Relaxed point defects in CaCd3Se4 (P-43m)

Each is one defect in a periodic cell, named by the atoms that it adds and removes. Nearby atoms may have rearranged, and its site needn't be the most stable one. Unless it was free, the lattice is the bulk crystal's, which may come from another functional.

Cd in place of one Se atom (Ca6Cd19Se23, charge +1, atomic moments summing to 0.4 μB), relaxed in r2SCAN+rVV10:
48
Lattice="-6.2099 -6.2099 6.2099 -6.2099 6.2099 6.2099 -6.2099 0 -12.4198" pbc="T T T"
Se -8.023 1.525 -7.735
Cd -9.267 -3.297 -6.452
Cd -9.496 3.151 -6.282
Ca -6.291 0.001 -6.174
Ca -12.128 -5.743 -5.889
Se -7.921 -1.684 -4.623
Se -10.841 1.59 -4.641
Cd -10.045 -3.951 -3.841
Cd -12.464 3.151 -3.28
Cd -12.673 -3.313 -3.105
Cd -9.328 0.047 -3.118
Cd -6.155 3.045 -3.118
Cd -3.034 -0.049 -3.043
Se -8.003 -4.545 -1.806
Se -13.943 1.527 -1.828
Se -10.837 -1.7 -1.733
Se -4.62 -1.614 -1.599
Se -7.837 1.631 -1.623
Se -10.913 4.525 -1.568
Ca -12.38 -0.004 -0.104
Ca -6.234 0.013 0.021
Cd -9.419 -3.078 0.051
Cd -9.304 3.089 0.052
Se -13.956 -1.72 1.471
Se -1.507 -1.419 1.477
Se -7.781 4.658 1.549
Se -10.777 -4.687 1.631
Se -7.843 -1.65 1.603
Se -10.802 1.559 1.603
Se -4.655 1.656 1.644
Cd -3.174 -0.058 3.031
Cd -12.352 3.147 3.02
Cd -6.247 -3.184 3.083
Cd -9.291 -0.021 3.137
Cd -6.217 3.202 3.147
Cd -15.253 -0.522 3.324
Se -4.614 -1.692 4.558
Se -10.867 -1.584 4.6
Se -7.79 1.619 4.592
Se -7.766 -4.656 4.687
Ca -12.479 0.145 6.111
Cd -9.376 -3.14 6.166
Ca -6.226 -0.075 6.193
Cd -9.229 3.165 6.194
Se -10.79 1.653 7.744
Se -7.878 -1.673 7.801
Cd -9.407 -0.053 9.241
Se -10.96 -1.398 10.92

Cd in place of one Se atom (Ca6Cd19Se23, charge -1, atomic moments summing to 0.4 μB), relaxed in r2SCAN+rVV10:
48
Lattice="-6.2099 -6.2099 6.2099 -6.2099 6.2099 6.2099 -6.2099 0 -12.4198" pbc="T T T"
Se -7.768 1.546 -7.726
Cd -9.96 -3.502 -7.21
Ca -12.274 -0.099 -6.189
Cd -9.229 3.154 -6.209
Ca -12.022 -5.8 -5.959
Ca -6.447 -0.27 -6.033
Se -13.786 4.764 -4.739
Se -13.937 -1.698 -4.599
Se -4.72 1.447 -4.579
Se -10.639 1.55 -4.622
Cd -10.024 -3.897 -4.546
Se -8.093 -1.899 -4.427
Cd -12.218 3.17 -3.262
Cd -15.419 -0.074 -3.154
Cd -12.301 -3.323 -3.083
Cd -6.241 3.045 -3.098
Cd -3.109 -0.003 -3.029
Cd -6.272 -3.096 -2.882
Cd -9.333 -0.073 -2.921
Se -13.85 1.658 -1.884
Se -4.596 -1.575 -1.475
Se -16.984 -1.482 -1.5
Se -10.994 -1.549 -1.453
Se -7.796 1.568 -1.492
Se -10.836 4.6 -1.493
Se -7.814 -4.659 -1.382
Cd -9.51 -3.171 0.013
Ca -12.596 0.148 0.119
Cd -9.314 3.094 0.071
Ca -6.185 0.007 0.208
Se -8.014 -1.612 1.569
Se -4.553 1.82 1.579
Se -14.07 -1.599 1.744
Se -10.87 1.692 1.724
Se -7.818 4.574 1.714
Cd -2.918 0.179 2.881
Cd -6.356 -3.111 2.964
Cd -15.69 0.101 3.187
Cd -9.331 0.075 3.153
Cd -6.152 3.165 3.25
Se -4.732 -1.304 4.081
Se -7.713 -4.661 4.638
Se -10.831 -1.605 4.563
Se -7.746 1.584 4.689
Cd -9.229 -3.034 6.101
Ca -12.342 -0.061 6.342
Cd -9.189 3.169 6.262
Se -10.724 1.659 7.852

One interstitial Cd atom (Ca12Cd37Se48, charge +2), relaxed in r2SCAN+rVV10:
97
Lattice="6.2099 12.4198 6.2099 6.2099 6.2099 -12.4198 -6.2099 12.4198 -6.2099" pbc="T T T"
Cd 3.101 18.361 -15.527
Cd 3.101 21.707 -15.526
Se 1.559 16.963 -13.989
Se 4.61 20.214 -14.015
Cd 3.113 15.491 -12.399
Ca -0.032 18.597 -12.395
Ca 6.256 18.574 -12.371
Ca 6.23 24.843 -12.397
Cd 3.097 21.728 -12.164
Se 4.543 10.838 -10.863
Se 1.603 14.02 -10.814
Se -1.635 16.993 -10.792
Se 4.576 17.017 -10.806
Se 1.562 20.185 -10.755
Se 4.632 23.262 -10.754
Cd 5.948 9.299 -9.33
Cd 3.077 12.433 -9.307
Cd 0.016 15.529 -9.343
Cd 6.192 15.557 -9.298
Cd 3.115 18.604 -9.27
Cd 6.231 21.712 -9.281
Cd 3.081 24.856 -9.274
Cd 6.173 27.9 -9.323
Se -1.572 13.972 -7.872
Se 4.548 7.765 -7.786
Se 1.627 10.784 -7.844
Se 7.808 10.804 -7.82
Se 4.61 14.016 -7.839
Se 1.607 16.988 -7.81
Se 7.825 17.016 -7.823
Se 4.597 20.233 -7.819
Se 1.609 23.213 -7.817
Se 7.822 23.235 -7.829
Se 4.587 26.445 -7.801
Cd -3.11 15.51 -6.469
Cd 3.077 9.319 -6.195
Ca 0.026 12.386 -6.236
Ca 6.176 12.445 -6.171
Cd 3.145 15.527 -6.228
Cd 9.295 15.551 -6.184
Ca 6.208 18.621 -6.206
Ca 0.038 18.654 -6.239
Cd 3.104 21.723 -6.214
Cd 9.273 21.706 -6.244
Ca 6.202 24.824 -6.21
Se 1.607 7.81 -4.606
Se -1.571 10.753 -4.648
Se 4.609 10.778 -4.602
Se -4.617 14.003 -4.618
Se 1.664 13.976 -4.643
Se 7.826 14.025 -4.598
Se -1.607 17.012 -4.605
Se 4.601 17.002 -4.598
Se 10.804 17.016 -4.578
Se 1.612 20.234 -4.591
Se 7.823 20.233 -4.603
Se 4.599 23.201 -4.611
Cd 3.096 24.803 -3.157
Cd 3.112 6.222 -3.13
Cd 0.022 9.282 -3.096
Cd 6.189 9.317 -3.061
Cd 3.15 12.393 -3.093
Cd 0.255 15.511 -3.099
Cd 6.205 15.513 -3.104
Cd 3.144 18.646 -3.126
Cd 9.261 18.594 -3.114
Cd 6.213 21.725 -3.123
Cd 0.026 21.761 -3.123
Se 1.561 4.625 -1.662
Se -1.624 7.833 -1.625
Se 4.58 7.805 -1.596
Se 1.613 10.808 -1.632
Se 4.601 14.023 -1.611
Se 7.807 16.993 -1.61
Se 1.666 17.053 -1.572
Se 4.618 20.235 -1.622
Se -1.567 20.286 -1.566
Se 1.631 23.227 -1.614
Ca -0.023 6.221 -0.024
Cd 3.12 9.347 -0.015
Ca 6.212 12.412 0.002
Cd 3.141 15.502 0.025
Cd 9.296 15.516 0.003
Ca 6.209 18.615 -0.005
Cd 3.097 21.69 -0.036
Se 1.566 7.866 1.568
Se 4.595 10.806 1.618
Se 1.614 14.033 1.615
Se 7.818 14.023 1.614
Se 4.593 17.025 1.616
Se 1.619 20.253 1.62
Cd 3.105 6.455 3.107
Cd 3.104 12.414 3.105
Cd 6.179 15.496 3.067
Cd 3.101 18.629 3.102
Se 4.594 14.028 4.595
Ca 6.16 12.359 6.161

Se in place of one Ca atom (Ca11Cd36Se49, charge +2), relaxed in r2SCAN+rVV10:
96
Lattice="6.2099 12.4198 6.2099 6.2099 6.2099 -12.4198 -6.2099 12.4198 -6.2099" pbc="T T T"
Se 1.48 20.142 -17.13
Cd 0.044 15.548 -15.55
Cd 3.1 18.557 -15.523
Se 4.557 14.066 -14.069
Se 4.534 20.237 -14.09
Se 1.569 17.041 -14.03
Cd 3.079 9.338 -12.358
Cd 3.071 15.523 -12.425
Ca -0.019 18.628 -12.372
Ca 6.188 18.671 -12.431
Cd 3.079 21.722 -12.427
Ca 6.191 24.794 -12.435
Se 4.59 10.843 -10.835
Se 1.562 14.014 -10.847
Se 7.807 14.059 -10.82
Se -1.65 17.003 -10.795
Se 4.564 17.04 -10.841
Se 7.852 20.242 -10.775
Se 1.6 20.257 -10.803
Se 4.579 23.202 -10.816
Se 7.787 26.437 -10.833
Cd 6.138 15.512 -9.359
Cd 9.262 18.526 -9.363
Cd 3.065 6.359 -9.293
Cd 6.117 9.344 -9.318
Cd -0.046 9.352 -9.306
Cd 3.07 12.444 -9.326
Cd -3.124 12.51 -9.333
Cd 0.002 15.536 -9.329
Cd 3.075 18.628 -9.319
Cd 6.182 21.718 -9.313
Cd 3.101 24.847 -9.35
Cd 9.301 24.841 -9.32
Se 7.802 10.767 -7.878
Se 1.61 23.243 -7.866
Se 4.597 26.509 -7.896
Se 4.608 7.835 -7.791
Se 1.614 10.797 -7.848
Se -1.604 14.019 -7.823
Se 4.584 14.02 -7.825
Se 1.579 17.033 -7.817
Se 7.749 17.028 -7.842
Se 4.552 20.258 -7.826
Se 7.839 23.188 -7.825
Se 10.883 20.116 -7.723
Cd -3.115 15.533 -6.309
Cd 9.271 15.514 -6.348
Ca 6.156 24.822 -6.256
Cd -3.117 9.32 -6.151
Cd 3.085 9.346 -6.187
Ca 0.035 12.422 -6.22
Ca 6.246 12.433 -6.228
Cd 3.083 15.531 -6.232
Ca -0.027 18.632 -6.172
Ca 6.143 18.635 -6.219
Se 12.389 18.633 -6.216
Cd 3.063 21.754 -6.228
Se 10.884 17.173 -4.751
Se 1.573 7.811 -4.634
Se -1.611 10.828 -4.626
Se 4.604 10.837 -4.616
Se 1.613 14.046 -4.603
Se 7.868 14.105 -4.628
Se -1.68 16.962 -4.621
Se 4.547 17.032 -4.598
Se 1.58 20.299 -4.557
Se 7.757 20.263 -4.621
Se 4.519 23.255 -4.573
Cd 0.056 3.107 -3.119
Cd 3.087 6.232 -3.127
Cd -0.001 9.321 -3.119
Cd 6.185 9.323 -3.119
Cd 3.101 12.433 -3.118
Cd -0.014 15.512 -3.127
Cd 6.197 15.562 -3.143
Cd 3.067 18.636 -3.102
Cd -0.115 21.728 -3.138
Se 4.602 14.064 -1.651
Se 7.855 17.055 -1.683
Se 1.578 4.623 -1.615
Se 4.593 7.811 -1.62
Se 1.585 10.838 -1.629
Se 1.599 16.991 -1.626
Se -1.628 20.2 -1.632
Se 4.535 20.282 -1.602
Se 1.472 23.332 -1.528
Cd 3.065 9.304 -0.06
Ca 6.191 12.42 -0.06
Ca -0.028 6.267 -0.027
Cd 3.105 15.512 -0.02
Cd 9.313 15.555 -0.032
Ca 6.167 18.602 -0.027
Se 4.579 10.813 1.556
Se 7.797 14.038 1.558
Se 4.589 16.971 1.65
Cd 3.058 6.195 3.053

Se in place of one Ca atom (Ca11Cd36Se49, charge +1, atomic moments summing to 0.7 μB), relaxed in r2SCAN+rVV10:
96
Lattice="6.2099 12.4198 6.2099 6.2099 6.2099 -12.4198 -6.2099 12.4198 -6.2099" pbc="T T T"
Se 1.57 20.214 -17.048
Cd 0.11 15.539 -15.555
Se 1.616 17.049 -14.021
Cd 3.075 9.347 -12.361
Ca 6.204 12.441 -12.411
Cd 3.108 15.531 -12.408
Cd -3.084 15.55 -12.43
Ca 0.001 18.638 -12.386
Cd 3.107 21.747 -12.408
Se 5.879 6.515 -12.113
Se 4.602 10.82 -10.799
Se 1.602 14.032 -10.818
Se -1.615 17.018 -10.787
Se 4.594 17.044 -10.813
Se 1.62 20.261 -10.8
Se 4.615 23.225 -10.803
Cd 3.082 6.281 -9.289
Cd -0.029 9.35 -9.294
Cd 6.181 9.339 -9.286
Cd -3.143 12.439 -9.261
Cd 3.094 12.438 -9.303
Cd 0.021 15.543 -9.307
Cd 6.173 15.51 -9.337
Cd 3.103 18.646 -9.304
Cd 6.216 21.736 -9.299
Cd 3.134 24.865 -9.329
Se 4.629 26.529 -7.885
Se 4.608 7.828 -7.8
Se 1.621 10.808 -7.821
Se 7.832 10.81 -7.834
Se -1.586 14.028 -7.826
Se 4.599 14.032 -7.805
Se 1.608 17.045 -7.802
Se 7.78 17.025 -7.827
Se 10.816 20.179 -7.763
Se 4.587 20.269 -7.812
Se 7.836 23.232 -7.81
Se 1.64 23.256 -7.842
Cd -3.087 15.527 -6.277
Cd 9.312 15.507 -6.325
Cd 3.101 9.333 -6.185
Cd -3.14 9.402 -6.218
Ca 0.028 12.433 -6.202
Ca 6.243 12.439 -6.198
Cd 3.105 15.545 -6.206
Ca 0 18.648 -6.161
Ca 6.182 18.644 -6.203
Cd 3.1 21.764 -6.197
Ca 6.179 24.86 -6.228
Se 10.833 17.09 -4.662
Se 1.601 7.816 -4.605
Se -1.588 10.815 -4.603
Se 4.613 10.826 -4.597
Se 1.627 14.048 -4.588
Se 7.877 14.095 -4.612
Se -1.643 16.984 -4.604
Se 4.582 17.04 -4.58
Se 1.604 20.303 -4.555
Se 7.79 20.258 -4.589
Se 4.567 23.27 -4.566
Cd 0.075 3.076 -3.099
Cd -3.082 6.214 -3.093
Cd 3.108 6.225 -3.104
Cd 0.017 9.324 -3.098
Cd 6.219 9.334 -3.099
Cd -3.069 12.382 -3.102
Cd 3.116 12.432 -3.1
Cd 0.017 15.537 -3.105
Cd 6.217 15.553 -3.118
Cd 3.101 18.665 -3.091
Cd 0.031 21.823 -3.043
Se 1.602 4.613 -1.602
Se -1.611 7.844 -1.61
Se 4.617 7.82 -1.611
Se 1.615 10.829 -1.604
Se -1.632 14.049 -1.635
Se 4.62 14.05 -1.624
Se 1.63 17.018 -1.606
Se 7.836 17.043 -1.624
Se -1.577 20.236 -1.642
Se 4.569 20.287 -1.58
Se 1.496 23.388 -1.477
Cd 3.109 9.311 -0.022
Ca 6.222 12.426 -0.017
Ca 0.003 12.455 0.002
Cd 3.124 15.522 -0.002
Ca 0.011 18.625 -0.001
Ca 6.178 18.62 0.009
Se 1.618 7.841 1.611
Se 4.625 10.796 1.59
Se 1.652 14.035 1.648
Se 7.849 14.031 1.588
Se 1.65 20.236 1.584
Se 4.616 16.967 1.668
Cd 3.104 6.217 3.087
Cd 3.087 12.32 3.062

One Ca vacancy (Ca11Cd36Se48, charge -2), relaxed in r2SCAN+rVV10:
95
Lattice="6.2099 12.4198 6.2099 6.2099 6.2099 -12.4198 -6.2099 12.4198 -6.2099" pbc="T T T"
Se 1.604 17.018 -14.07
Cd 3.078 15.542 -12.454
Cd 3.107 21.729 -12.453
Ca -0.007 18.614 -12.446
Se 4.607 10.783 -10.814
Se 1.607 14.034 -10.811
Se -1.618 17.017 -10.81
Se 4.596 17.009 -10.809
Se 1.61 20.233 -10.818
Se 4.603 23.206 -10.809
Cd 6.287 9.176 -9.46
Cd 6.127 28.061 -9.453
Cd 3.123 12.398 -9.343
Cd -0.036 15.496 -9.299
Cd 6.244 15.548 -9.297
Cd 3.108 18.627 -9.308
Cd 0.003 21.731 -9.312
Cd 6.25 21.732 -9.309
Cd 3.122 24.855 -9.314
Se 4.608 7.812 -7.854
Se 7.807 10.759 -7.875
Se 1.611 10.807 -7.83
Se -1.645 14.023 -7.814
Se 4.605 14.028 -7.827
Se 1.597 17.018 -7.816
Se 7.858 17.018 -7.814
Se 4.607 20.239 -7.811
Se 1.623 23.226 -7.819
Se 7.872 23.186 -7.795
Se 4.633 26.477 -7.849
Cd 9.46 21.595 -6.284
Cd 3.121 9.287 -6.247
Ca -0.03 12.403 -6.22
Ca 6.25 12.411 -6.231
Cd 3.109 15.52 -6.211
Ca -0.021 18.62 -6.172
Ca 6.245 18.624 -6.201
Cd 3.112 21.73 -6.176
Ca 6.209 24.816 -6.22
Cd 3.091 27.918 -6.211
Cd -3.252 15.387 -6.134
Cd 9.456 15.645 -6.129
Se -4.85 13.783 -4.85
Se 11.046 17.247 -4.835
Se 1.609 7.825 -4.604
Se -1.652 10.807 -4.607
Se 4.606 10.808 -4.614
Se 1.602 14.022 -4.604
Se 7.864 14.054 -4.627
Se -1.665 16.968 -4.616
Se 4.604 17.014 -4.591
Se 7.852 20.24 -4.596
Se 1.587 20.263 -4.561
Se 4.572 23.248 -4.559
Cd -3.25 12.499 -3.249
Cd 9.447 18.541 -3.237
Cd 3.078 6.189 -3.089
Cd -0.035 9.334 -3.134
Cd 3.111 12.417 -3.106
Cd -0.033 15.518 -3.107
Cd 6.248 15.52 -3.102
Cd -3.081 18.629 -3.083
Cd 3.109 18.643 -3.093
Cd 6.215 21.708 -3.125
Cd 0.086 21.854 -2.969
Cd 2.975 24.752 -2.979
Se 1.605 4.575 -1.606
Se -1.613 7.816 -1.615
Se 4.595 7.818 -1.608
Se 1.611 10.8 -1.616
Se -1.648 13.987 -1.65
Se 4.611 14.03 -1.609
Se 1.613 16.996 -1.612
Se 7.864 17.038 -1.642
Se -1.605 20.253 -1.61
Se 4.576 20.266 -1.584
Se 1.379 23.456 -1.379
Cd 2.973 21.849 -0.09
Ca 0.001 6.196 0
Cd 3.125 9.339 0.031
Ca 0.004 12.43 0.004
Ca 6.22 12.415 0.03
Cd 3.114 15.523 0.034
Ca 0.004 18.638 0.002
Ca 6.204 18.607 -0.004
Se 1.616 7.816 1.613
Se 4.609 10.807 1.644
Se 7.828 14.031 1.635
Se 1.613 20.255 1.608
Se 1.656 13.992 1.652
Se 4.627 16.977 1.658
Cd 3.085 18.627 3.082
Cd 3.253 12.495 3.248
Cd 6.14 15.386 3.243
Se 4.851 13.787 4.844
